Relaxed surfaces of Pd5SbP (P4/mmm)

Miller indices refer to the conventional cell with roughly a = 4.1 Å, c = 7.1 Å. A slab's termination, or an adsorbate's site, needn't be the most stable one. Unless it was free, the lattice is the bulk crystal's, which may come from another functional.

A (112) slab with C added as an adsorbate (1 C, 4 P, 20 Pd and 4 Sb atoms), relaxed in RPBE with the first 14 atoms held:
29
Lattice="5.6798 0 0 0 9.1636 0 0 0 21.4378" pbc="T T F"
Pd 1.442 3.096 5.991
Pd 4.238 3.096 5.991
Sb 2.84 5.627 6.126
Pd 0 5.671 6.148
P 2.84 1.1 6.161
Pd 1.45 8.228 6.382
Pd 4.23 8.228 6.382
Pd 1.419 1.266 8.104
Pd 4.261 1.266 8.104
Sb 0 3.866 8.211
P 0 8.446 8.288
Pd 2.84 3.853 8.476
Pd 1.432 6.453 8.598
Pd 4.247 6.453 8.598
Pd 1.543 8.739 10.317
Pd 4.404 8.665 10.334
Pd 0.088 2.125 10.495
P 2.881 6.724 10.591
Sb 2.933 2.096 10.676
Pd 4.393 4.67 10.762
Pd 1.555 4.725 10.933
Pd 4.352 6.803 12.505
Pd 1.503 7.042 12.579
C 5.005 4.822 12.723
Sb 0.131 0.238 12.829
Pd 3.109 0.261 12.769
Pd 1.544 2.594 13.02
Pd 4.381 2.898 12.961
P 0.947 4.854 13.359

A (112) slab with C added as an adsorbate (1 C, 4 P, 20 Pd and 4 Sb atoms), relaxed in RPBE with the first 14 atoms held:
29
Lattice="5.6798 0 0 0 9.1636 0 0 0 21.4378" pbc="T T F"
Pd 1.442 3.096 5.991
Pd 4.238 3.096 5.991
Sb 2.84 5.627 6.126
Pd 0 5.671 6.148
P 2.84 1.1 6.161
Pd 1.45 8.228 6.382
Pd 4.23 8.228 6.382
Pd 1.419 1.266 8.104
Pd 4.261 1.266 8.104
Sb 0 3.866 8.211
P 0 8.446 8.288
Pd 2.84 3.853 8.476
Pd 1.432 6.453 8.598
Pd 4.247 6.453 8.598
Pd 4.278 8.649 10.364
Pd 1.44 8.661 10.362
Sb 2.885 1.954 10.453
P 2.856 6.583 10.586
Pd 0.04 2.015 10.733
Pd 4.685 4.685 10.669
Pd 1.841 4.456 11.135
Pd 4.232 6.744 12.527
Pd 1.367 6.823 12.514
P 0.092 4.83 12.797
Sb 5.622 9.147 12.807
Pd 3.948 3.132 12.874
Pd 2.795 0.354 12.997
Pd 1.062 2.616 13.345
C 2.792 2.057 13.935

A (112) slab (4 P, 20 Pd and 4 Sb atoms), relaxed in RPBE with the first 14 atoms held:
28
Lattice="5.6798 0 0 0 9.1636 0 0 0 21.4378" pbc="T T F"
Pd 1.442 3.096 5.991
Pd 4.238 3.096 5.991
Sb 2.84 5.627 6.126
Pd 0 5.671 6.148
P 2.84 1.1 6.161
Pd 1.45 8.228 6.382
Pd 4.23 8.228 6.382
Pd 1.419 1.266 8.104
Pd 4.261 1.266 8.104
Sb 0 3.866 8.211
P 0 8.446 8.288
Pd 2.84 3.853 8.476
Pd 1.432 6.453 8.598
Pd 4.247 6.453 8.598
Pd 1.444 8.72 10.337
Pd 4.31 8.712 10.345
Pd 0.025 2.155 10.457
P 2.857 6.724 10.647
Sb 2.862 2.137 10.725
Pd 1.452 4.742 10.843
Pd 4.289 4.733 10.822
Pd 1.399 6.948 12.556
Pd 4.3 6.928 12.553
Pd 2.876 0.33 12.789
Sb 0.033 0.38 12.806
P 0.02 4.902 12.776
Pd 1.42 2.903 12.948
Pd 4.304 2.91 12.943

A (112) slab with CH3 added as an adsorbate (1 C, 3 H, 4 P, 20 Pd and 4 Sb atoms), relaxed in RPBE with the first 14 atoms held:
32
Lattice="5.6798 0 0 0 9.1636 0 0 0 21.4378" pbc="T T F"
Pd 1.442 3.096 5.991
Pd 4.238 3.096 5.991
Sb 2.84 5.627 6.126
Pd 0 5.671 6.148
P 2.84 1.1 6.161
Pd 1.45 8.228 6.382
Pd 4.23 8.228 6.382
Pd 1.419 1.266 8.104
Pd 4.261 1.266 8.104
Sb 0 3.866 8.211
P 0 8.446 8.288
Pd 2.84 3.853 8.476
Pd 1.432 6.453 8.598
Pd 4.247 6.453 8.598
Pd 1.395 8.699 10.322
Pd 4.25 8.698 10.333
Pd 0.035 2.124 10.534
P 2.825 6.691 10.634
Sb 2.836 2.13 10.691
Pd 4.287 4.725 10.803
Pd 1.44 4.665 10.857
Pd 1.356 6.906 12.525
Pd 4.256 6.898 12.553
Pd 2.782 0.32 12.755
Sb 5.633 0.279 12.762
P 5.674 4.876 12.768
Pd 4.207 2.897 12.909
Pd 1.327 2.872 13.143
C 1.736 2.801 15.213
H 2.312 3.706 15.441
H 2.286 1.899 15.498
H 0.752 2.827 15.698

A (112) slab with CH3 added as an adsorbate (1 C, 3 H, 4 P, 20 Pd and 4 Sb atoms), relaxed in RPBE with the first 14 atoms held:
32
Lattice="5.6798 0 0 0 9.1636 0 0 0 21.4378" pbc="T T F"
Pd 1.442 3.096 5.991
Pd 4.238 3.096 5.991
Sb 2.84 5.627 6.126
Pd 0 5.671 6.148
P 2.84 1.1 6.161
Pd 1.45 8.228 6.382
Pd 4.23 8.228 6.382
Pd 1.419 1.266 8.104
Pd 4.261 1.266 8.104
Sb 0 3.866 8.211
P 0 8.446 8.288
Pd 2.84 3.853 8.476
Pd 1.432 6.453 8.598
Pd 4.247 6.453 8.598
Pd 1.469 8.717 10.309
Pd 4.324 8.697 10.319
Pd 0.025 2.155 10.435
Sb 2.868 2.093 10.634
P 2.866 6.678 10.621
Pd 4.313 4.711 10.825
Pd 1.467 4.712 10.908
Pd 1.414 6.947 12.527
Pd 4.33 6.894 12.519
Pd 2.925 0.281 12.75
Sb 0.05 0.238 12.804
Pd 1.417 2.734 12.883
Pd 4.3 2.826 12.873
P 0.04 4.866 12.986
C 0.114 4.83 14.906
H 1.02 5.361 15.224
H 0.128 3.81 15.314
H 4.912 5.362 15.288
